Relaxed structures from a DFT study of W(CO)6 adsorbed on bare NiSi(010), in the setting Pnma, whose b is the shortest axis

They can include metastable forms and reference structures, such as a clean host or a free molecule. Learned potentials proposed many of the starting structures, and made any amorphous part.

A slab (C6Ni40O6Si40W), relaxed in r2SCAN+rVV10 with the first 32 atoms held:
93
Lattice="10.1792 0 0 0 11.0949 0 0 0 28" pbc="T T F"
Si 4.181 0.468 5
Si 9.271 0.468 5
Si 1.636 2.305 5
Si 6.726 2.305 5
Ni 5.048 3.819 5
Ni 10.138 3.819 5
Ni 2.503 4.502 5
Ni 7.593 4.502 5
Si 4.181 6.016 5
Si 9.271 6.016 5
Si 1.636 7.853 5
Si 6.726 7.853 5
Ni 5.048 9.367 5
Ni 10.138 9.367 5
Ni 2.503 10.049 5
Ni 7.593 10.049 5
Ni 2.586 1.046 6.674
Ni 7.676 1.046 6.674
Ni 0.041 1.728 6.674
Ni 5.131 1.728 6.674
Si 3.453 3.242 6.674
Si 8.543 3.242 6.674
Si 0.908 5.079 6.674
Si 5.998 5.079 6.674
Ni 2.586 6.593 6.674
Ni 7.676 6.593 6.674
Ni 0.041 7.276 6.674
Ni 5.131 7.276 6.674
Si 3.453 8.79 6.674
Si 8.543 8.79 6.674
Si 0.908 10.627 6.674
Si 5.998 10.627 6.674
Si 4.2 0.432 8.313
Si 9.262 0.47 8.342
Si 1.603 2.323 8.31
Si 6.729 2.33 8.32
Ni 7.586 4.521 8.321
Si 4.176 6.018 8.347
Si 9.271 6.037 8.338
Si 1.631 7.857 8.335
Si 6.712 7.867 8.329
Ni 5.037 9.356 8.346
Ni 10.13 9.363 8.347
Ni 7.575 10.051 8.333
Ni 5.037 3.836 8.379
Ni 10.116 3.829 8.355
Ni 2.489 4.49 8.378
Ni 2.497 10.037 8.351
Ni 2.576 1.028 9.898
Ni 7.661 1.05 9.988
Ni 5.159 1.71 9.959
Si 3.435 3.131 10
Si 8.522 3.23 9.998
Si 0.865 5.149 9.998
Si 6.027 5.115 10.028
Ni 2.594 6.605 9.99
Ni 7.683 6.626 9.973
Si 3.489 8.762 10.019
Si 8.555 8.81 10.013
Si 0.876 10.645 10.014
Ni 0.031 1.707 10.052
Ni 0.038 7.288 10.056
Ni 5.135 7.267 10.06
Si 5.988 10.596 10.061
Ni 2.414 4.438 11.398
Ni 5.008 3.803 11.461
Ni 10.074 3.844 11.504
Ni 7.564 4.509 11.549
Ni 2.497 10.092 11.489
Si 4.229 0.506 11.597
Si 6.764 2.392 11.631
Si 4.095 5.872 11.629
Si 6.769 7.93 11.602
Ni 10.109 9.386 11.573
Ni 7.576 10.038 11.566
Si 9.25 0.423 11.661
Si 1.597 2.36 11.661
Si 9.263 5.966 11.68
Si 1.69 7.943 11.664
Ni 5.039 9.443 11.806
C 2.896 0.451 12.876
O 2.001 1.471 13.045
O 3.826 6.769 13.107
C 2.974 7.763 13.061
C 5.324 9.865 13.735
W 3.164 9.689 13.989
O 6.322 10.167 14.259
C 1.266 9.782 14.662
O 0.201 9.843 15.084
C 3.564 0.127 15.277
C 3.716 8.45 15.513
O 3.828 0.981 15.986
O 4.013 7.745 16.361

A slab (C6Ni40O6Si40W), relaxed in r2SCAN+rVV10 with the first 32 atoms held:
93
Lattice="10.1792 0 0 0 11.0949 0 0 0 28" pbc="T T F"
Si 4.181 0.468 5
Si 9.271 0.468 5
Si 1.636 2.305 5
Si 6.726 2.305 5
Ni 5.048 3.819 5
Ni 10.138 3.819 5
Ni 2.503 4.502 5
Ni 7.593 4.502 5
Si 4.181 6.016 5
Si 9.271 6.016 5
Si 1.636 7.853 5
Si 6.726 7.853 5
Ni 5.048 9.367 5
Ni 10.138 9.367 5
Ni 2.503 10.049 5
Ni 7.593 10.049 5
Ni 2.586 1.046 6.674
Ni 7.676 1.046 6.674
Ni 0.041 1.728 6.674
Ni 5.131 1.728 6.674
Si 3.453 3.242 6.674
Si 8.543 3.242 6.674
Si 0.908 5.079 6.674
Si 5.998 5.079 6.674
Ni 2.586 6.593 6.674
Ni 7.676 6.593 6.674
Ni 0.041 7.276 6.674
Ni 5.131 7.276 6.674
Si 3.453 8.79 6.674
Si 8.543 8.79 6.674
Si 0.908 10.627 6.674
Si 5.998 10.627 6.674
Si 1.611 2.307 8.336
Ni 2.47 4.492 8.345
Ni 7.601 4.49 8.339
Si 4.152 5.971 8.295
Si 9.298 5.986 8.327
Si 1.624 7.849 8.33
Si 6.734 7.928 8.263
Ni 10.125 9.373 8.344
Ni 7.577 10.092 8.332
Si 4.179 0.477 8.35
Si 9.264 0.497 8.351
Si 6.727 2.306 8.357
Ni 5.028 3.794 8.352
Ni 10.123 3.81 8.363
Ni 5.035 9.403 8.373
Ni 2.492 10.034 8.377
Si 6.031 5.102 9.939
Ni 7.659 6.623 9.87
Ni 5.165 7.28 9.853
Ni 2.566 1.046 9.973
Si 3.416 3.245 10.042
Ni 2.599 6.57 10.001
Ni 0.039 7.257 10.002
Si 3.462 8.709 9.995
Si 8.511 8.772 9.972
Si 0.87 10.647 10.017
Ni 7.684 1.097 10.055
Ni 0.014 1.72 10.088
Ni 5.098 1.714 10.079
Si 8.648 3.335 10.127
Si 0.883 5.089 10.072
Si 6.011 10.674 10.067
Ni 2.432 9.961 11.449
Ni 5.039 3.89 11.477
Ni 10.061 9.308 11.502
Ni 4.996 9.358 11.516
Si 1.594 2.436 11.56
Si 6.728 2.466 11.576
Ni 7.55 4.597 11.56
Si 4.373 6.02 11.564
Si 9.121 6.18 11.65
Si 6.724 7.822 11.645
Si 1.609 7.881 11.64
Ni 7.534 9.964 11.557
Si 9.248 0.308 11.658
Si 4.042 0.401 11.698
Ni 2.521 4.618 11.703
Ni 10.152 4.052 11.947
C 2.64 2.213 13.074
C 1.898 5.68 13.124
O 1.685 6.936 13.142
O 3.643 1.39 13.164
C 9.706 3.41 13.655
W 1.783 3.895 14.143
O 8.828 2.951 14.263
C 3.566 4.132 14.993
O 4.609 4.276 15.447
C 0.961 5.232 15.431
C 1.325 2.49 15.556
O 0.556 6.022 16.151
O 1.036 1.716 16.341

A slab (C6Ni40O6Si40W), relaxed in r2SCAN+rVV10 with the first 32 atoms held:
93
Lattice="10.1792 0 0 0 11.0949 0 0 0 28" pbc="T T F"
Si 4.181 0.468 5
Si 9.271 0.468 5
Si 1.636 2.305 5
Si 6.726 2.305 5
Ni 5.048 3.819 5
Ni 10.138 3.819 5
Ni 2.503 4.502 5
Ni 7.593 4.502 5
Si 4.181 6.016 5
Si 9.271 6.016 5
Si 1.636 7.853 5
Si 6.726 7.853 5
Ni 5.048 9.367 5
Ni 10.138 9.367 5
Ni 2.503 10.049 5
Ni 7.593 10.049 5
Ni 2.586 1.046 6.674
Ni 7.676 1.046 6.674
Ni 0.041 1.728 6.674
Ni 5.131 1.728 6.674
Si 3.453 3.242 6.674
Si 8.543 3.242 6.674
Si 0.908 5.079 6.674
Si 5.998 5.079 6.674
Ni 2.586 6.593 6.674
Ni 7.676 6.593 6.674
Ni 0.041 7.276 6.674
Ni 5.131 7.276 6.674
Si 3.453 8.79 6.674
Si 8.543 8.79 6.674
Si 0.908 10.627 6.674
Si 5.998 10.627 6.674
Si 4.204 0.438 8.321
Si 9.25 0.435 8.305
Si 6.712 2.308 8.341
Si 1.622 2.353 8.27
Ni 10.119 3.827 8.331
Si 4.158 6.032 8.333
Si 9.267 6.012 8.341
Si 6.733 7.869 8.329
Ni 10.122 9.338 8.326
Ni 5.037 9.366 8.334
Ni 2.501 10.028 8.343
Ni 5.037 3.846 8.397
Ni 2.492 4.529 8.354
Ni 7.577 4.493 8.402
Si 1.646 7.835 8.365
Ni 7.572 10.042 8.359
Ni 2.538 1.036 9.862
Ni 0.06 1.695 9.912
Ni 7.69 1.031 10.016
Ni 5.136 1.708 10.012
Si 3.406 3.177 9.978
Si 8.571 3.177 10.018
Si 0.932 5.082 10.026
Ni 7.684 6.618 10.018
Ni 0.032 7.259 10.031
Ni 5.116 7.313 9.956
Si 0.893 10.608 9.952
Si 6.007 10.63 10.041
Si 5.965 5.176 10.053
Ni 2.601 6.638 10.115
Si 3.48 8.834 10.096
Si 8.543 8.827 10.069
Si 4.04 0.465 11.519
Ni 10.148 3.733 11.527
Ni 4.962 3.813 11.453
Ni 2.47 4.424 11.537
Ni 7.548 4.465 11.469
Ni 10.115 9.397 11.549
Si 9.421 0.424 11.608
Si 6.685 2.388 11.617
Si 9.302 5.839 11.593
Si 6.765 7.948 11.571
Ni 2.388 10.098 11.561
Si 1.706 2.255 11.674
Si 4.166 5.932 11.713
Si 1.619 7.951 11.67
Ni 5.019 9.471 11.711
Ni 7.558 10.161 11.779
C 5.5 7.875 12.893
C 6.856 0.152 13.095
O 6.679 1.405 13.134
O 4.63 6.85 13.082
W 6.293 9.527 14.196
C 8.034 8.434 14.281
O 9.005 7.855 14.464
C 4.598 10.622 14.565
O 3.704 0.135 14.942
C 5.422 8.31 15.578
C 7.19 10.549 15.687
O 4.897 7.636 16.333
O 7.679 0.044 16.538

A slab (C6Ni40O6Si40W), relaxed in r2SCAN+rVV10 with the first 32 atoms held:
93
Lattice="10.1792 0 0 0 11.0949 0 0 0 28" pbc="T T F"
Si 4.181 0.468 5
Si 9.271 0.468 5
Si 1.636 2.305 5
Si 6.726 2.305 5
Ni 5.048 3.819 5
Ni 10.138 3.819 5
Ni 2.503 4.502 5
Ni 7.593 4.502 5
Si 4.181 6.016 5
Si 9.271 6.016 5
Si 1.636 7.853 5
Si 6.726 7.853 5
Ni 5.048 9.367 5
Ni 10.138 9.367 5
Ni 2.503 10.049 5
Ni 7.593 10.049 5
Ni 2.586 1.046 6.674
Ni 7.676 1.046 6.674
Ni 0.041 1.728 6.674
Ni 5.131 1.728 6.674
Si 3.453 3.242 6.674
Si 8.543 3.242 6.674
Si 0.908 5.079 6.674
Si 5.998 5.079 6.674
Ni 2.586 6.593 6.674
Ni 7.676 6.593 6.674
Ni 0.041 7.276 6.674
Ni 5.131 7.276 6.674
Si 3.453 8.79 6.674
Si 8.543 8.79 6.674
Si 0.908 10.627 6.674
Si 5.998 10.627 6.674
Si 9.277 0.453 8.33
Si 1.633 2.309 8.342
Si 6.703 2.289 8.333
Ni 2.485 4.494 8.331
Si 4.167 5.968 8.269
Si 9.257 6.013 8.341
Si 1.615 7.887 8.304
Si 6.749 7.884 8.321
Ni 5.046 9.389 8.343
Ni 2.488 10.079 8.326
Ni 7.582 10.051 8.335
Si 4.191 0.487 8.366
Ni 5.037 3.792 8.354
Ni 10.122 3.828 8.402
Ni 7.582 4.475 8.397
Ni 10.117 9.374 8.36
Ni 2.605 6.626 9.91
Ni 5.083 7.285 9.861
Ni 7.66 1.009 9.956
Ni 2.576 1.062 10.032
Ni 0.049 1.704 10.019
Si 3.478 3.24 10.026
Si 0.937 5.144 10.018
Si 5.951 5.144 9.978
Ni 7.68 6.613 10.012
Ni 0.056 7.29 10.015
Si 3.439 8.808 9.952
Si 8.551 8.786 10.041
Ni 5.146 1.683 10.116
Si 8.51 3.146 10.053
Si 0.909 10.59 10.07
Si 6.026 10.581 10.097
Ni 5.015 3.898 11.537
Ni 10.092 3.857 11.469
Ni 7.506 4.509 11.454
Ni 2.514 4.59 11.527
Si 6.583 7.852 11.521
Ni 2.481 10.019 11.548
Si 9.306 0.372 11.57
Si 1.667 2.484 11.592
Si 9.229 5.935 11.618
Si 1.787 7.896 11.607
Ni 4.934 9.317 11.561
Si 4.165 0.369 11.669
Si 6.711 2.389 11.715
Si 4.252 6.068 11.674
Ni 7.563 9.941 11.713
Ni 10.103 9.255 11.777
C 8.045 0.444 12.895
O 7.175 1.47 13.083
O 9.223 6.916 13.133
C 9.401 8.17 13.094
W 8.84 9.888 14.197
C 0.392 10.996 14.278
O 1.357 0.491 14.458
C 7.155 8.779 14.572
O 6.269 8.162 14.951
C 7.964 11.092 15.587
C 9.754 8.87 15.68
O 7.437 0.661 16.351
O 0.075 8.283 16.527

A slab (C6Ni40O6Si40W), relaxed in rev-vdW-DF2 with the first 32 atoms held:
93
Lattice="10.2708 0 0 0 11.1947 0 0 0 28.252" pbc="T T F"
Si 4.219 0.472 5.045
Si 9.354 0.472 5.045
Si 1.651 2.326 5.045
Si 6.787 2.326 5.045
Ni 5.093 3.853 5.045
Ni 10.229 3.853 5.045
Ni 2.526 4.543 5.045
Ni 7.661 4.543 5.045
Si 4.219 6.07 5.045
Si 9.354 6.07 5.045
Si 1.651 7.924 5.045
Si 6.787 7.924 5.045
Ni 5.093 9.451 5.045
Ni 10.229 9.451 5.045
Ni 2.526 10.139 5.045
Ni 7.661 10.139 5.045
Ni 2.609 1.055 6.734
Ni 7.745 1.055 6.734
Ni 0.041 1.744 6.734
Ni 5.177 1.744 6.734
Si 3.484 3.271 6.734
Si 8.62 3.271 6.734
Si 0.916 5.125 6.734
Si 6.052 5.125 6.734
Ni 2.609 6.652 6.734
Ni 7.745 6.652 6.734
Ni 0.041 7.341 6.734
Ni 5.177 7.341 6.734
Si 3.484 8.869 6.734
Si 8.62 8.869 6.734
Si 0.916 10.723 6.734
Si 6.052 10.723 6.734
Si 6.782 7.989 8.341
Si 4.205 0.481 8.42
Si 9.334 0.502 8.419
Si 1.611 2.327 8.404
Si 6.772 2.326 8.427
Ni 5.07 3.836 8.424
Ni 10.208 3.849 8.43
Ni 2.488 4.53 8.417
Ni 7.665 4.53 8.415
Si 4.178 6.032 8.371
Si 9.365 6.05 8.403
Si 1.623 7.912 8.406
Ni 5.078 9.487 8.44
Ni 10.213 9.456 8.414
Ni 2.511 10.118 8.45
Ni 7.644 10.177 8.4
Ni 5.205 7.345 9.949
Ni 2.585 1.053 10.046
Si 6.09 5.148 10.028
Ni 7.723 6.694 9.975
Ni 7.75 1.113 10.132
Si 3.453 3.276 10.126
Ni 2.617 6.629 10.088
Ni 0.031 7.318 10.098
Si 3.5 8.793 10.08
Si 8.598 8.862 10.059
Si 0.881 10.739 10.096
Si 6.076 10.768 10.137
Ni 0.006 1.73 10.161
Ni 5.141 1.726 10.161
Si 8.73 3.364 10.211
Si 0.895 5.129 10.152
Ni 2.451 10.051 11.55
Si 1.597 2.441 11.637
Ni 5.084 3.922 11.573
Ni 10.15 9.414 11.606
Ni 5.036 9.469 11.616
Si 6.779 2.47 11.693
Ni 7.614 4.621 11.656
Si 4.389 6.067 11.674
Si 6.762 7.921 11.746
Si 1.608 7.959 11.729
Ni 7.602 10.066 11.653
Si 9.323 0.331 11.768
Si 4.062 0.416 11.79
Ni 2.534 4.647 11.803
Si 9.209 6.197 11.752
Ni 10.249 4.073 12.036
C 2.639 2.246 13.169
C 1.882 5.721 13.218
O 1.672 6.98 13.249
O 3.65 1.432 13.275
C 9.86 3.394 13.798
O 8.937 2.909 14.335
W 1.76 3.923 14.251
C 3.559 4.187 15.101
O 4.603 4.343 15.567
C 0.926 5.253 15.55
C 1.384 2.489 15.669
O 0.509 6.036 16.285
O 1.151 1.687 16.457

A slab (C6Ni40O6Si40W), relaxed in vdW-DF2 with the first 32 atoms held:
93
Lattice="10.5823 0 0 0 11.5342 0 0 0 29.1088" pbc="T T F"
Si 4.347 0.486 5.198
Si 9.638 0.486 5.198
Si 1.701 2.396 5.198
Si 6.992 2.396 5.198
Ni 5.248 3.97 5.198
Ni 10.54 3.97 5.198
Ni 2.602 4.68 5.198
Ni 7.894 4.68 5.198
Si 4.347 6.254 5.198
Si 9.638 6.254 5.198
Si 1.701 8.164 5.198
Si 6.992 8.164 5.198
Ni 5.248 9.738 5.198
Ni 10.54 9.738 5.198
Ni 2.602 10.447 5.198
Ni 7.894 10.447 5.198
Ni 2.688 1.087 6.938
Ni 7.98 1.087 6.938
Ni 0.043 1.796 6.938
Ni 5.334 1.796 6.938
Si 3.59 3.37 6.938
Si 8.881 3.37 6.938
Si 0.944 5.28 6.938
Si 6.236 5.28 6.938
Ni 2.688 6.854 6.938
Ni 7.98 6.854 6.938
Ni 0.043 7.564 6.938
Ni 5.334 7.564 6.938
Si 3.59 9.138 6.938
Si 8.881 9.138 6.938
Si 0.944 11.048 6.938
Si 6.236 11.048 6.938
Si 1.647 2.415 8.637
Si 6.954 2.418 8.648
Si 4.291 6.208 8.605
Si 1.653 8.173 8.639
Si 6.985 8.236 8.59
Ni 7.903 10.454 8.638
Si 4.314 0.472 8.657
Si 9.618 0.495 8.657
Ni 5.241 3.992 8.669
Ni 10.541 3.999 8.678
Ni 2.581 4.636 8.666
Ni 7.916 4.652 8.658
Si 9.632 6.23 8.658
Ni 5.253 9.795 8.689
Ni 10.541 9.769 8.672
Ni 2.604 10.394 8.706
Ni 5.348 7.561 10.238
Ni 2.642 1.108 10.325
Si 6.307 5.345 10.308
Ni 2.664 6.857 10.345
Ni 7.946 6.943 10.313
Ni 7.977 1.173 10.386
Ni 5.264 1.744 10.444
Si 3.548 3.341 10.415
Si 8.997 3.388 10.447
Ni 0.009 7.505 10.421
Si 3.614 9.035 10.386
Si 8.884 9.116 10.364
Si 0.927 11.097 10.395
Si 6.287 11.132 10.397
Ni 0.016 1.752 10.458
Si 0.917 5.295 10.476
Ni 5.259 4.033 11.8
Ni 7.871 4.681 11.897
Si 4.502 6.187 11.925
Ni 10.489 9.736 11.899
Ni 5.191 9.848 11.898
Ni 2.535 10.332 11.861
Ni 7.848 10.399 11.924
Si 6.946 2.528 11.999
Si 1.678 2.551 11.988
Si 9.6 0.323 12.114
Si 4.123 0.432 12.136
Ni 2.62 4.789 12.092
Si 9.489 6.278 12.069
Si 1.63 8.21 12.064
Si 6.908 8.274 12.086
Ni 10.524 4.109 12.355
C 2.778 2.388 13.512
O 3.748 1.489 13.589
C 2.103 5.936 13.631
O 1.819 7.189 13.583
C 9.888 3.507 13.984
W 2.124 4.152 14.68
O 9.235 3.09 14.844
C 3.912 4.477 15.496
O 4.983 4.68 15.901
C 1.124 5.409 16.007
C 1.669 2.713 16.141
O 0.562 6.12 16.722
O 1.385 1.938 16.944
